Relaxed structures: Pm-3m BaZrO3(100) on Fd-3m ZnCr2O4(100)

2 cells of BaZrO3(100) on 1 of ZnCr2O4(100), with [01-1] along [011]; the film is strained by −0.6% and −1.7% in the plane and +0.8% along its normal. The learned potential PET-MAD placed the film on the substrate, for up to three pairs of terminations. DFT then relaxed up to 6 Å on each side of the interface, with the rest of the substrate held and the rest of the film rigid, and the same atoms of each slab alone.

The interface (10 Ba, 18 Cr, 66 O, 9 Zn and 10 Zr atoms), relaxed in r2SCAN+rVV10:
113
Lattice="5.8641 0 0 -0.0701 5.8637 0 0 0 53.76" pbc="T T F"
O 5.64 0.025 6.816
O 0.963 3.127 6.912
Cr 0.5 1.507 7.22
Zn 0.007 4.417 7.911
O 1.57 1.398 8.975
O 4.154 1.536 8.993
Cr 2.834 2.919 9.145
O 4.186 4.396 9.133
Cr 2.992 0.053 9.217
O 1.605 4.446 9.234
Zn 5.77 1.459 10.148
O 2.878 3.068 11.115
O 2.906 5.735 11.149
Cr 1.419 4.415 11.204
Cr 4.354 4.374 11.183
O 5.822 3.061 11.284
O -0.068 5.73 11.288
Zn 2.916 1.482 12.262
O 1.291 4.415 13.182
O 4.468 4.38 13.182
Cr 0 0 13.282
Cr -0.035 2.932 13.282
O 4.503 1.449 13.381
O 1.326 1.483 13.381
Zn 2.88 4.398 14.324
O 5.845 0.122 15.268
O -0.016 2.809 15.268
Cr 1.448 1.466 15.367
Cr 4.381 1.466 15.367
O 2.913 0.122 15.466
O 2.916 2.809 15.466
Zn -0.052 4.398 16.41
O 1.571 1.449 17.354
O 4.258 1.483 17.354
Cr 2.932 0 17.453
Cr 2.897 2.932 17.453
O 1.536 4.38 17.552
O 4.223 4.415 17.552
Zn -0.018 1.466 18.496
O 2.878 3.054 19.439
O 2.881 5.741 19.439
Cr 1.413 4.398 19.538
Cr 4.346 4.398 19.538
O 5.81 3.054 19.638
O -0.051 5.741 19.638
Zn 2.964 1.466 20.591
O 1.293 4.418 21.52
O 4.479 4.382 21.511
Cr 5.86 0.004 21.623
Cr 5.827 2.932 21.616
O 4.524 1.448 21.74
O 1.329 1.493 21.689
Zn 2.912 4.438 22.688
O 0.01 0.138 23.615
Cr 1.529 1.438 23.589
O 0.018 2.788 23.573
O 2.917 0.184 23.724
Cr 4.369 1.472 23.801
O 2.903 2.814 23.792
Zn 0.384 4.404 24.526
O 4.329 1.761 25.697
Cr 3.019 3.038 25.825
O 1.605 4.207 25.866
O 3.107 3.085 27.703
Zr 4.599 1.525 27.952
Zr 1.519 4.57 27.999
O 0.133 0.087 28.065
O 3.066 0.14 28.095
O 0.142 3.014 28.148
Ba 1.621 1.595 30.021
O 4.443 1.644 30.02
O 1.673 4.423 30.048
Ba 4.49 4.497 30.019
O 0.247 0.201 32.081
Zr 4.532 1.581 32.148
O 3.188 0.013 32.177
O 2.96 2.944 32.198
O 0.024 3.138 32.16
Zr 1.576 4.505 32.161
Ba 1.605 1.576 34.258
O 4.537 1.576 34.258
O 1.57 4.508 34.258
Ba 4.502 4.508 34.258
O 0.157 0.11 36.372
O 3.089 0.11 36.372
Zr 4.537 1.576 36.372
O 0.121 3.042 36.372
O 3.054 3.042 36.372
Zr 1.57 4.508 36.372
Ba 1.605 1.576 38.486
O 4.537 1.576 38.486
O 1.57 4.508 38.486
Ba 4.502 4.508 38.486
O 0.157 0.11 40.6
O 3.089 0.11 40.6
Zr 4.537 1.576 40.6
O 0.121 3.042 40.6
O 3.054 3.042 40.6
Zr 1.57 4.508 40.6
Ba 1.607 1.577 42.682
O 4.539 1.575 42.7
O 1.572 4.507 42.7
Ba 4.504 4.509 42.682
O 0.153 0.107 44.84
O 3.087 0.11 44.832
O 0.12 3.042 44.832
O 3.05 3.039 44.84
Zr 4.538 1.576 44.86
Zr 1.571 4.508 44.86
Ba 1.612 1.581 46.784
Ba 4.51 4.513 46.784
O 4.533 1.569 46.914
O 1.566 4.501 46.914

The strained slab of Pm-3m BaZrO3(100) alone (10 Ba, 30 O and 10 Zr atoms), relaxed in r2SCAN+rVV10:
50
Lattice="5.8641 0 0 -0.0701 5.8637 0 0 0 32" pbc="T T F"
O 3.074 0.147 6.52
O 0.133 3.053 6.531
O 0.141 0.123 6.611
Zr 4.529 1.605 6.603
O 3.063 3.08 6.6
Zr 1.564 4.538 6.603
Ba 1.598 1.609 8.53
Ba 4.498 4.541 8.534
O 4.526 1.603 8.602
O 1.574 4.534 8.602
O 3.192 0.029 10.721
O 0.25 0.238 10.727
Zr 4.528 1.604 10.733
O 2.944 2.965 10.734
O 0.01 3.172 10.714
Zr 1.563 4.536 10.734
Ba 1.599 1.604 12.824
O 4.531 1.604 12.824
O 1.563 4.536 12.824
Ba 4.495 4.536 12.824
O 0.15 0.138 14.938
O 3.082 0.138 14.938
Zr 4.531 1.604 14.938
O 0.115 3.07 14.938
O 3.047 3.07 14.938
Zr 1.563 4.536 14.938
Ba 1.599 1.604 17.052
O 4.531 1.604 17.052
O 1.563 4.536 17.052
Ba 4.495 4.536 17.052
O 0.15 0.138 19.165
O 3.082 0.138 19.165
Zr 4.531 1.604 19.165
O 0.115 3.07 19.165
O 3.047 3.07 19.165
Zr 1.563 4.536 19.165
Ba 1.601 1.605 21.247
Ba 4.498 4.537 21.247
O 4.532 1.604 21.266
O 1.565 4.535 21.266
O 0.146 0.135 23.406
O 3.08 0.138 23.398
Zr 4.531 1.604 23.426
O 0.113 3.07 23.398
O 3.043 3.067 23.406
Zr 1.564 4.536 23.426
Ba 1.606 1.609 25.349
Ba 4.503 4.541 25.349
O 4.526 1.598 25.48
O 1.559 4.529 25.48

The interface (10 Ba, 18 Cr, 66 O, 9 Zn and 10 Zr atoms), relaxed in r2SCAN+rVV10:
113
Lattice="5.8641 0 0 -0.0701 5.8637 0 0 0 53.76" pbc="T T F"
O 0.386 0.128 6.74
O 2.293 2.94 7.136
Cr 1.266 1.533 7.21
Zn -0.014 4.917 8.216
Cr 2.898 3.001 8.944
O 1.526 1.418 9.148
O 4.161 1.53 9.069
O 4.214 4.498 9.172
O 1.581 4.51 9.3
Cr 2.959 0.134 9.385
Zn 5.731 1.479 10.227
O 2.897 3.095 11.11
Cr 1.427 4.387 11.267
Cr 4.345 4.372 11.267
O 2.903 5.741 11.264
O 5.818 3.069 11.359
O 5.789 5.723 11.357
Zn 2.915 1.546 12.308
O 1.291 4.415 13.25
O 4.468 4.38 13.25
Cr 0 0 13.349
Cr -0.035 2.932 13.349
O 4.503 1.449 13.448
O 1.326 1.483 13.448
Zn 2.88 4.398 14.392
O 5.845 0.122 15.335
O -0.016 2.809 15.335
Cr 1.448 1.466 15.435
Cr 4.381 1.466 15.435
O 2.913 0.122 15.534
O 2.916 2.809 15.534
Zn -0.052 4.398 16.478
O 1.571 1.449 17.421
O 4.258 1.483 17.421
Cr 2.932 0 17.52
Cr 2.897 2.932 17.52
O 1.536 4.38 17.62
O 4.223 4.415 17.62
Zn -0.018 1.466 18.563
O 2.878 3.054 19.507
O 2.881 5.741 19.507
Cr 1.413 4.398 19.606
Cr 4.346 4.398 19.606
O 5.81 3.054 19.705
O -0.051 5.741 19.705
Zn 2.87 1.464 20.645
O 1.275 4.42 21.581
O 4.467 4.38 21.59
Cr 5.863 0.004 21.678
Cr -0.029 2.93 21.686
O 1.308 1.477 21.798
O 4.497 1.456 21.759
Zn 2.85 4.457 22.737
O 5.814 2.802 23.649
O 5.798 0.155 23.677
Cr 4.287 1.474 23.657
O 2.92 0.187 23.797
Cr 1.457 1.461 23.838
O 2.886 2.831 23.846
Zn 5.385 4.414 24.589
O 1.527 1.685 25.775
Cr 2.644 3.115 25.848
O 4.184 4.08 25.923
O 2.592 3.111 27.725
Zr 1.255 1.443 28.005
Zr 4.244 4.466 28.063
O 5.697 5.835 28.1
O 2.844 0.093 28.159
O 5.622 2.887 28.212
Ba 4.23 1.487 30.087
O 1.413 1.567 30.071
O 4.091 4.311 30.1
Ba 1.275 4.405 30.063
O 5.642 0.085 32.111
Zr 1.311 1.481 32.196
O 5.766 3.021 32.214
Zr 4.193 4.401 32.212
O 2.635 5.789 32.226
O 2.842 2.85 32.264
O 1.302 1.474 34.306
Ba 4.234 1.474 34.306
Ba 1.267 4.406 34.306
O 4.199 4.406 34.306
O 2.785 0.008 36.42
O 5.717 0.008 36.42
Zr 1.302 1.474 36.42
O 2.75 2.94 36.42
O 5.682 2.94 36.42
Zr 4.199 4.406 36.42
O 1.302 1.474 38.534
Ba 4.234 1.474 38.534
Ba 1.267 4.406 38.534
O 4.199 4.406 38.534
O 2.785 0.008 40.647
O 5.717 0.008 40.647
Zr 1.302 1.474 40.647
O 2.75 2.94 40.647
O 5.682 2.94 40.647
Zr 4.199 4.406 40.647
O 1.303 1.474 42.748
Ba 4.236 1.475 42.729
Ba 1.269 4.407 42.729
O 4.2 4.405 42.748
O 2.781 0.005 44.888
O 5.715 0.008 44.88
Zr 1.302 1.474 44.908
O 2.748 2.94 44.88
O 5.678 2.937 44.888
Zr 4.199 4.406 44.908
Ba 4.241 1.479 46.831
Ba 1.274 4.411 46.831
O 1.298 1.467 46.962
O 4.195 4.399 46.962

The interface (10 Ba, 18 Cr, 66 O, 9 Zn and 10 Zr atoms), relaxed in r2SCAN+rVV10:
113
Lattice="5.8641 0 0 -0.0701 5.8637 0 0 0 53.76" pbc="T T F"
O 5.64 0.025 6.954
O 0.963 3.127 7.049
Cr 0.5 1.507 7.358
Zn 0.007 4.417 8.049
O 1.57 1.398 9.112
O 4.154 1.536 9.131
Cr 2.834 2.919 9.283
O 4.186 4.396 9.27
Cr 2.992 0.053 9.354
O 1.605 4.446 9.372
Zn 5.77 1.459 10.286
O 2.878 3.068 11.252
Cr 1.419 4.415 11.342
Cr 4.354 4.374 11.32
O 2.906 5.735 11.287
O 5.822 3.061 11.422
O -0.068 5.73 11.426
Zn 2.916 1.482 12.399
O 1.291 4.415 13.32
O 4.468 4.38 13.32
Cr 0 0 13.419
Cr -0.035 2.932 13.419
O 4.503 1.449 13.518
O 1.326 1.483 13.518
Zn 2.88 4.398 14.462
O 5.845 0.122 15.405
O -0.016 2.809 15.405
Cr 1.448 1.466 15.505
Cr 4.381 1.466 15.505
O 2.913 0.122 15.604
O 2.916 2.809 15.604
Zn -0.052 4.398 16.548
O 1.571 1.449 17.491
O 4.258 1.483 17.491
Cr 2.932 0 17.59
Cr 2.897 2.932 17.59
O 1.536 4.38 17.69
O 4.223 4.415 17.69
Zn -0.018 1.466 18.633
O 2.878 3.054 19.577
O 2.881 5.741 19.577
Cr 1.413 4.398 19.676
Cr 4.346 4.398 19.676
O 5.81 3.054 19.775
O -0.051 5.741 19.775
Zn 2.919 1.467 20.703
O 1.295 4.437 21.661
O 4.46 4.401 21.661
Cr 5.861 0.009 21.757
O 1.319 1.512 21.832
O 4.508 1.469 21.836
Cr 5.825 2.963 21.759
Zn 2.879 4.475 22.885
O 5.844 0.199 23.731
Cr 1.497 1.489 23.746
O -0.011 2.81 23.706
Cr 4.329 1.521 23.772
O 2.912 0.239 23.903
O 2.902 2.841 23.963
Zn -0.032 4.465 24.82
Cr 2.908 3.221 26.015
O 1.424 4.146 25.999
O 4.37 4.175 26
O 2.908 2.792 27.81
Ba 2.918 0.078 27.863
O 0.05 0.458 27.952
Ba -0.035 3.103 28.012
O 4.291 4.618 29.84
Zr 0.009 0.198 29.927
O 1.409 4.535 29.88
Zr 2.91 3.081 30.044
O 1.513 1.616 30.143
O 4.429 1.706 30.124
O 0.004 0.111 32.12
Ba 2.949 0.178 32.115
Ba -0.016 3.122 32.134
O 2.919 3.208 32.103
Zr 0.016 0.188 34.219
O 1.464 1.654 34.219
O 4.397 1.654 34.219
Zr 2.913 3.12 34.219
O 1.429 4.586 34.219
O 4.361 4.586 34.219
O 0.016 0.188 36.333
Ba 2.948 0.188 36.333
Ba -0.019 3.12 36.333
O 2.913 3.12 36.333
Zr 0.016 0.188 38.447
O 1.464 1.654 38.447
O 4.397 1.654 38.447
Zr 2.913 3.12 38.447
O 1.429 4.586 38.447
O 4.361 4.586 38.447
O 0.016 0.188 40.561
Ba 2.948 0.188 40.561
Ba -0.019 3.12 40.561
O 2.913 3.12 40.561
Zr 0.014 0.187 42.651
O 1.468 1.649 42.664
O 4.397 1.652 42.652
Zr 2.911 3.119 42.651
O 1.429 4.584 42.652
O 4.365 4.581 42.664
O 0.019 0.185 44.78
Ba 2.948 0.189 44.846
Ba -0.019 3.121 44.846
O 2.916 3.117 44.78
Zr 0.015 0.187 46.779
O 4.398 1.651 46.778
Zr 2.912 3.119 46.779
O 1.431 4.583 46.778
O 1.469 1.649 46.85
O 4.366 4.581 46.85

The strained slab of Pm-3m BaZrO3(100) alone (10 Ba, 30 O and 10 Zr atoms), relaxed in r2SCAN+rVV10:
50
Lattice="5.8641 0 0 -0.0701 5.8637 0 0 0 32" pbc="T T F"
O 0.022 0.223 6.528
O 2.897 3.107 6.528
Ba 2.928 0.211 6.618
Ba -0.033 3.131 6.606
Zr 0.006 0.203 8.579
O 1.677 1.448 8.625
O 4.598 1.879 8.605
Zr 2.902 3.133 8.579
O 1.21 4.386 8.593
O 4.133 4.816 8.593
O 0.004 0.195 10.733
O 2.907 3.14 10.734
Ba 2.942 0.201 10.775
Ba -0.026 3.133 10.777
Zr 0.009 0.201 12.846
O 1.458 1.667 12.846
O 4.39 1.667 12.846
Zr 2.906 3.133 12.846
O 1.423 4.599 12.846
O 4.355 4.599 12.846
O 0.009 0.201 14.96
Ba 2.941 0.201 14.96
Ba -0.026 3.133 14.96
O 2.906 3.133 14.96
Zr 0.009 0.201 17.074
O 1.458 1.667 17.074
O 4.39 1.667 17.074
Zr 2.906 3.133 17.074
O 1.423 4.599 17.074
O 4.355 4.599 17.074
O 0.009 0.201 19.187
Ba 2.941 0.201 19.187
Ba -0.026 3.133 19.187
O 2.906 3.133 19.187
Zr 0.007 0.201 21.277
O 1.461 1.663 21.29
O 4.39 1.665 21.279
Zr 2.904 3.133 21.277
O 1.423 4.597 21.279
O 4.358 4.595 21.29
O 0.012 0.199 23.406
O 2.909 3.13 23.406
Ba 2.941 0.203 23.472
Ba -0.026 3.134 23.472
Zr 0.008 0.201 25.405
O 4.391 1.664 25.405
Zr 2.905 3.132 25.405
O 1.424 4.596 25.405
O 1.462 1.662 25.477
O 4.359 4.594 25.477
